Relaxed structures: Fm-3m HfN(100) on Pnma Ir2Si(001)

8 cells of HfN(100) on 4 of Ir2Si(001), with [01-1] along [1-10]; the film is strained by +3.7% and −0.9% in the plane and −0.2% along its normal. The learned potential PET-MAD placed the film on the substrate, for up to three pairs of terminations. DFT then relaxed up to 6 Å on each side of the interface, with the rest of the substrate held and the rest of the film rigid, and the same atoms of each slab alone.

The interface (48 Hf, 64 Ir, 48 N and 32 Si atoms), relaxed in r2SCAN+rVV10:
192
Lattice="3.9764 5.2647 0 -11.9291 5.2647 0 0 0 40.96" pbc="T T F"
Ir -2.979 1.65 6.695
Ir 0.998 1.65 6.695
Ir -6.955 6.914 6.695
Ir -2.979 6.914 6.695
Si -6.957 4.06 6.847
Si -2.98 4.06 6.847
Si 0.996 4.06 6.847
Si -6.957 9.325 6.847
Ir -8.943 5.34 7.457
Ir -4.966 5.34 7.457
Ir -0.99 5.34 7.457
Ir 2.986 5.34 7.457
Ir -4.97 2.783 8.185
Ir -0.993 2.783 8.185
Ir -8.946 8.048 8.185
Ir -4.97 8.048 8.185
Si -2.983 1.564 9.033
Si 0.993 1.564 9.033
Si -6.96 6.829 9.033
Si -2.983 6.829 9.033
Ir -6.957 4.396 9.265
Ir -2.981 4.396 9.265
Ir 0.995 4.396 9.265
Ir -6.957 9.66 9.265
Ir -0.994 0.846 10.305
Ir -8.946 6.11 10.305
Ir -4.97 6.11 10.305
Ir -0.994 6.11 10.305
Si -4.97 3.698 10.538
Si -0.993 3.698 10.538
Si -8.946 8.963 10.538
Si -4.97 8.963 10.538
Ir -2.981 2.497 11.322
Ir 0.995 2.497 11.322
Ir -6.957 7.762 11.322
Ir -2.981 7.762 11.322
Ir -10.935 5.14 12.042
Ir -6.959 5.14 12.042
Ir -2.982 5.14 12.042
Ir 0.994 5.14 12.042
Si -0.994 1.083 12.804
Si -8.947 6.348 12.804
Si -4.971 6.348 12.804
Si -0.994 6.348 12.804
Ir -4.971 3.479 13.012
Ir -0.994 3.479 13.012
Ir -8.947 8.743 13.012
Ir -4.971 8.743 13.012
Ir -2.982 1.786 14.14
Ir 0.994 1.786 14.14
Ir -6.959 7.051 14.14
Ir -2.982 7.051 14.14
Si -6.959 4.181 14.349
Si -2.982 4.181 14.349
Si 0.994 4.181 14.349
Si -6.959 9.446 14.349
Ir -8.947 5.389 15.11
Ir -4.971 5.389 15.11
Ir -0.994 5.389 15.11
Ir 2.982 5.389 15.11
Ir -0.982 2.742 15.844
Ir -8.965 8.022 15.812
Ir -4.967 2.753 15.89
Ir -4.976 8.037 15.857
Si -6.949 6.776 16.584
Si -2.992 1.609 16.708
Si 0.993 1.573 16.701
Si -2.956 6.851 16.658
Ir -6.962 4.396 16.846
Ir -2.978 4.397 16.831
Ir 0.985 4.466 16.797
Ir -6.944 9.7 16.819
Ir -8.931 6.128 17.91
Ir -4.886 6.123 17.864
Ir -1.013 0.9 17.979
Ir -1 6.063 17.984
Si -8.924 9.004 17.976
Si -1.005 3.663 18.075
Si -5.018 3.786 18.272
Si -4.993 9.082 18.357
Ir -6.921 7.73 18.836
Ir 1.047 2.708 18.971
Ir -3.011 7.825 19.014
Ir -3.057 2.6 19.056
Ir -7.234 5.173 19.922
Ir -3.133 5.281 19.886
Ir 1.017 5.382 20.014
Si -5.203 6.48 20.174
Si -8.79 6.919 20.234
Si -0.997 1.514 20.282
Si -1.128 6.619 20.272
Ir -10.805 5.751 20.389
Ir -8.73 9.23 20.355
Ir -1.014 3.829 20.51
Ir -5.167 3.634 20.855
Ir -5.648 8.647 21.052
Hf -7.461 3.977 22.577
Hf -2.97 4.636 22.553
Hf 1.436 5.214 22.602
Hf -10.025 5.953 22.826
Hf -8.02 8.6 22.825
Hf -0.56 2.598 22.907
Hf -5.521 6.59 22.917
N -5.208 4.325 23.012
Hf -0.984 7.22 23.011
N -2.783 2.245 23.137
N 1.659 2.947 23.147
N -0.779 4.986 23.144
N -7.769 6.267 23.102
N -3.267 6.88 23.111
N -5.738 8.943 23.123
N -0.369 0.335 23.206
N -0.553 2.645 25.208
N -7.491 3.965 25.185
Hf -5.255 4.299 25.238
N -3.028 4.615 25.22
N -10 5.925 25.225
N -5.519 6.592 25.173
Hf -3.284 6.905 25.239
N -1.043 7.255 25.217
N -8.004 8.571 25.201
Hf -5.747 8.907 25.239
Hf -0.319 0.324 25.293
Hf -2.773 2.322 25.269
Hf 1.692 2.985 25.283
Hf -0.802 4.927 25.274
N 1.429 5.269 25.28
Hf -7.766 6.247 25.259
N -2.787 2.309 27.539
Hf -0.553 2.654 27.521
N 1.688 2.976 27.545
Hf -7.503 3.969 27.52
N -5.271 4.287 27.509
Hf -3.041 4.628 27.531
N -0.797 4.953 27.543
Hf 1.438 5.266 27.547
Hf -9.99 5.942 27.529
N -7.755 6.259 27.531
Hf -5.513 6.581 27.499
N -3.282 6.932 27.529
Hf -1.053 7.265 27.502
Hf -8.002 8.553 27.522
N -5.766 8.901 27.513
N -0.303 0.335 27.555
Hf -0.301 0.342 29.771
Hf -2.786 2.317 29.771
N -0.549 2.646 29.771
Hf 1.688 2.975 29.771
N -7.508 3.962 29.771
Hf -5.271 4.291 29.771
N -3.034 4.62 29.771
Hf -0.798 4.949 29.771
N 1.439 5.278 29.771
N -9.993 5.936 29.771
Hf -7.756 6.265 29.771
N -5.52 6.594 29.771
Hf -3.283 6.923 29.771
N -1.046 7.252 29.771
N -8.005 8.568 29.771
Hf -5.768 8.897 29.771
N -0.299 0.342 32.038
N -2.784 2.316 32.038
Hf -0.548 2.646 32.013
N 1.689 2.974 32.038
Hf -7.507 3.962 32.013
N -5.269 4.29 32.038
Hf -3.034 4.62 32.013
N -0.796 4.948 32.038
Hf 1.44 5.278 32.013
Hf -9.992 5.936 32.013
N -7.755 6.264 32.038
Hf -5.519 6.594 32.013
N -3.281 6.922 32.038
Hf -1.045 7.252 32.013
Hf -8.004 8.568 32.013
N -5.767 8.897 32.038
Hf -0.298 0.342 34.163
Hf -2.783 2.316 34.163
Hf 1.69 2.974 34.163
Hf -5.268 4.29 34.163
Hf -0.795 4.948 34.163
Hf -7.754 6.264 34.163
Hf -3.28 6.923 34.163
Hf -5.765 8.897 34.163
N -0.547 2.645 34.348
N -7.505 3.961 34.348
N -3.032 4.619 34.348
N 1.441 5.277 34.348
N -9.991 5.935 34.348
N -5.517 6.593 34.348
N -1.044 7.251 34.348
N -8.003 8.568 34.348

The strained slab of Fm-3m HfN(100) alone (48 Hf and 48 N atoms), relaxed in r2SCAN+rVV10:
96
Lattice="3.9764 5.2647 0 -11.9291 5.2647 0 0 0 25.6" pbc="T T F"
N -2.744 2.074 7.122
N 1.73 2.732 7.122
N -5.229 4.048 7.122
N -0.755 4.706 7.122
N 3.718 5.364 7.122
N -7.714 6.022 7.122
N -3.241 6.68 7.122
N -5.726 8.655 7.122
Hf -0.507 2.403 7.298
Hf -7.466 3.719 7.298
Hf -2.992 4.377 7.298
Hf 1.481 5.035 7.298
Hf -9.951 5.693 7.298
Hf -5.477 6.351 7.298
Hf -1.004 7.01 7.298
Hf -7.963 8.326 7.298
N -0.507 2.403 9.393
N -7.466 3.719 9.393
N -2.992 4.377 9.393
N 1.481 5.035 9.393
N -9.951 5.694 9.393
N -5.477 6.352 9.393
N -1.004 7.01 9.393
N -7.963 8.326 9.393
Hf -2.744 2.074 9.463
Hf 1.73 2.732 9.463
Hf -5.229 4.048 9.463
Hf -0.755 4.706 9.463
Hf 3.718 5.364 9.463
Hf -7.714 6.023 9.463
Hf -3.241 6.681 9.463
Hf -5.726 8.655 9.463
Hf -0.507 2.404 11.633
Hf -7.465 3.72 11.633
Hf -2.992 4.378 11.633
Hf 1.481 5.036 11.633
Hf -9.951 5.694 11.633
Hf -5.477 6.352 11.633
Hf -1.004 7.01 11.633
Hf -7.963 8.326 11.633
N -2.743 2.075 11.723
N 1.73 2.733 11.723
N -5.229 4.049 11.723
N -0.755 4.707 11.723
N 3.718 5.365 11.723
N -7.714 6.023 11.723
N -3.24 6.681 11.723
N -5.726 8.655 11.723
Hf -2.743 2.075 13.918
N -0.507 2.404 13.918
Hf 1.73 2.733 13.918
N -7.465 3.72 13.918
Hf -5.229 4.049 13.918
N -2.992 4.378 13.918
Hf -0.755 4.707 13.918
N 1.482 5.036 13.918
Hf 3.718 5.365 13.918
N -9.951 5.694 13.918
Hf -7.714 6.023 13.918
N -5.477 6.352 13.918
Hf -3.24 6.681 13.918
N -1.004 7.01 13.918
N -7.962 8.326 13.918
Hf -5.726 8.655 13.918
N -2.742 2.074 16.185
Hf -0.506 2.404 16.159
N 1.732 2.732 16.185
Hf -7.465 3.72 16.159
N -5.227 4.048 16.185
Hf -2.991 4.378 16.159
N -0.754 4.706 16.185
Hf 1.482 5.036 16.159
N 3.72 5.364 16.185
Hf -9.95 5.694 16.159
N -7.712 6.022 16.185
Hf -5.476 6.352 16.159
N -3.239 6.68 16.185
Hf -1.003 7.01 16.159
Hf -7.962 8.326 16.159
N -5.724 8.654 16.185
Hf -2.741 2.074 18.309
Hf 1.733 2.732 18.309
Hf -5.226 4.048 18.309
Hf -0.753 4.706 18.309
Hf 3.721 5.364 18.309
Hf -7.711 6.022 18.309
Hf -3.238 6.68 18.309
Hf -5.723 8.655 18.309
N -0.504 2.403 18.494
N -7.463 3.719 18.494
N -2.99 4.377 18.494
N 1.484 5.035 18.494
N -9.948 5.693 18.494
N -5.475 6.351 18.494
N -1.001 7.009 18.494
N -7.96 8.326 18.494
